Relaxed surfaces of Li2MgNb4O8 (P2/m)

Miller indices refer to the conventional cell with roughly a = 5.0 Å, b = 2.9 Å, c = 10.4 Å, beta = 90.3°. A slab's termination, or an adsorbate's site, needn't be the most stable one. Unless it was free, the lattice is the bulk crystal's, which may come from another functional.

A (001) slab (4 Li, 2 Mg, 8 Nb and 16 O atoms), relaxed in r2SCAN:
30
Lattice="5.0189 0 0 0 5.8349 0 0 0 25.3011" pbc="T T F"
Li 4.98 0.091 7.78
Li 2.52 4.286 7.768
O 1.658 5.79 8.623
O 4.164 1.438 8.733
O 1.701 2.936 8.696
O 4.147 4.423 8.662
Nb 0.848 1.47 9.949
Nb 3.32 0.01 10.045
Nb 3.339 2.908 10.025
Nb 0.829 4.365 9.97
O 1.594 0.003 11.262
O 1.611 2.914 11.266
O 4.266 1.461 11.365
O 4.248 4.373 11.37
Mg 0.059 -0.001 12.648
Mg 0.057 2.917 12.653
O 0.887 1.455 13.931
O 0.868 4.379 13.936
O 3.54 2.92 14.04
O 3.524 5.832 14.035
Nb 4.305 1.448 15.331
Nb 1.815 2.927 15.256
Nb 1.796 5.825 15.276
Nb 4.286 4.387 15.352
O 3.434 0.019 16.605
O 0.988 1.506 16.639
O 0.971 4.355 16.568
O 3.476 2.873 16.678
Li 2.615 1.368 17.533
Li 0.154 3.009 17.521

A (001) slab (2 Li, 1 Mg, 4 Nb and 8 O atoms), relaxed in r2SCAN with the first 8 atoms held:
15
Lattice="2.9175 0 0 0 5.0189 0 0 0 24.018" pbc="T T F"
Nb 0 1.687 10.006
Nb 1.459 4.179 10.077
O 1.459 0.858 11.349
O 0 3.336 11.379
Li 0 0 12.651
Li 1.459 2.509 12.651
O 0 1.683 13.922
O 1.459 4.161 13.952
Mg 0 4.927 7.388
O 1.459 0.77 8.663
O 0 3.402 8.757
Nb 1.459 0.833 15.267
Nb 0 3.342 15.282
O 0 1.66 16.423
O 1.459 4.176 16.43
